Relaxed point defects in SiSr23O24 (Amm2)

Each is one defect in a periodic cell, named by the atoms that it adds and removes. Nearby atoms may have rearranged, and its site needn't be the most stable one. Unless it was free, the lattice is the bulk crystal's, which may come from another functional.

One Sr vacancy (O72Si3Sr68), relaxed in r2SCAN:
143
Lattice="0 10.3533 0 0 -15.53 -10.9569 -21.8471 0 0" pbc="T T T"
O -18.268 -12.942 -10.948
O -3.578 -12.942 -10.948
O 0.001 -12.505 -10.872
O -18.213 -7.764 -10.928
O -3.632 -7.764 -10.928
Sr 0.001 -10.197 -10.687
O 0.001 -7.393 -10.573
Si 0.001 -5.58 -10.321
O -20.413 -5.39 -9.352
O -1.433 -5.39 -9.352
O -19.788 -10.344 -9.297
O -2.058 -10.344 -9.297
Sr -16.419 -12.942 -9.163
Sr -12.754 -12.937 -9.172
Sr -9.092 -12.937 -9.172
Sr -5.427 -12.942 -9.163
O -16.41 -10.356 -9.165
O -5.436 -10.356 -9.165
O -12.749 -10.348 -9.177
O -9.097 -10.348 -9.177
Sr -16.394 -7.765 -9.159
Sr -12.748 -7.757 -9.172
Sr -9.097 -7.757 -9.172
Sr -5.452 -7.765 -9.159
O -16.404 -5.171 -9.2
O -12.747 -5.17 -9.179
O -9.098 -5.17 -9.179
O -5.442 -5.171 -9.2
Sr -20.128 -12.823 -9.137
Sr -1.718 -12.823 -9.137
Sr -20.025 -7.908 -8.932
Sr -1.821 -7.908 -8.932
Sr -18.232 -5.198 -7.378
Sr -3.614 -5.198 -7.378
Sr -18.305 -10.386 -7.336
Sr -3.541 -10.386 -7.336
Sr -14.593 -10.348 -7.346
Sr -10.923 -10.347 -7.348
Sr -7.253 -10.348 -7.346
O -18.25 -7.798 -7.268
O -14.58 -7.755 -7.343
O -10.923 -7.759 -7.346
O -7.266 -7.755 -7.343
O -3.595 -7.798 -7.268
Sr -14.573 -5.171 -7.348
Sr -10.923 -5.17 -7.348
Sr -7.273 -5.171 -7.348
O -18.306 -2.599 -7.323
O -14.59 -2.586 -7.346
O -10.923 -2.582 -7.347
O -7.256 -2.586 -7.346
O -3.54 -2.599 -7.323
O 0.001 -8.932 -7.165
O 0.001 -1.555 -7.227
Si 0.001 -0.078 -6.443
O -19.621 -5.167 -5.564
O -2.225 -5.167 -5.564
O -16.406 -0.004 -5.565
O -5.44 -0.004 -5.565
Sr -12.756 -7.758 -5.522
Sr -9.09 -7.758 -5.522
Sr -16.434 -7.732 -5.517
Sr -5.411 -7.732 -5.517
O -16.357 -5.166 -5.529
O -12.744 -5.17 -5.523
O -9.102 -5.17 -5.523
O -5.489 -5.166 -5.529
Sr -16.421 -2.608 -5.525
Sr -12.754 -2.584 -5.522
Sr -9.092 -2.584 -5.522
Sr -5.425 -2.608 -5.525
O -20.454 -0.131 -5.501
O -1.392 -0.131 -5.501
O -12.749 0.005 -5.523
O -9.097 0.005 -5.523
Sr -20.083 -2.846 -5.433
Sr -1.763 -2.846 -5.433
Sr -20.167 2.856 -5.281
Sr -1.679 2.856 -5.281
Sr -14.579 -5.175 -3.697
Sr -10.923 -5.173 -3.696
Sr -7.267 -5.175 -3.697
Sr -18.244 -5.144 -3.659
Sr -3.601 -5.144 -3.659
O -18.272 -2.566 -3.684
O -14.59 -2.579 -3.692
O -10.923 -2.583 -3.695
O -7.256 -2.579 -3.692
O -3.574 -2.566 -3.684
Sr -18.175 0.029 -3.746
Sr -14.569 0.009 -3.706
Sr -10.923 0.007 -3.698
Sr -7.277 0.009 -3.706
Sr -3.67 0.029 -3.746
O -18.279 2.642 -3.662
O -14.592 2.588 -3.685
O -10.923 2.593 -3.693
O -7.254 2.588 -3.685
O -3.567 2.642 -3.662
O 0.001 2.195 -3.541
O 0.001 -2.98 -3.329
Sr 0.001 -0.095 -3.267
Si 0.001 5.595 -2.985
O -19.717 0.014 -2.032
O -2.129 0.014 -2.032
Sr -16.386 -2.558 -1.866
Sr -12.748 -2.581 -1.869
Sr -9.098 -2.581 -1.869
Sr -5.46 -2.558 -1.866
O -16.388 0.009 -1.89
O -12.75 0.005 -1.875
O -9.096 0.005 -1.875
O -5.458 0.009 -1.89
Sr -16.427 2.582 -1.865
Sr -12.755 2.592 -1.869
Sr -9.091 2.592 -1.869
Sr -5.419 2.582 -1.865
O -16.384 5.19 -1.867
O -12.747 5.182 -1.866
O -9.099 5.182 -1.866
O -5.461 5.19 -1.867
O -20.453 5.482 -1.903
O -1.393 5.482 -1.903
Sr -20.159 2.492 -1.738
Sr -1.687 2.492 -1.738
Sr -19.98 7.955 -1.676
Sr -1.866 7.955 -1.676
Sr -18.298 0.023 -0.048
Sr -14.588 0.01 -0.045
Sr -10.923 0.008 -0.044
Sr -7.258 0.01 -0.045
Sr -3.548 0.023 -0.048
O -14.595 2.597 -0.037
O -10.923 2.593 -0.042
O -7.251 2.597 -0.037
Sr -18.149 5.187 -0.024
Sr -14.561 5.178 -0.043
Sr -10.923 5.18 -0.043
Sr -7.285 5.178 -0.043
Sr -3.696 5.187 -0.024
O -14.583 7.768 -0.039
O -10.923 7.771 -0.044
O -7.263 7.768 -0.039
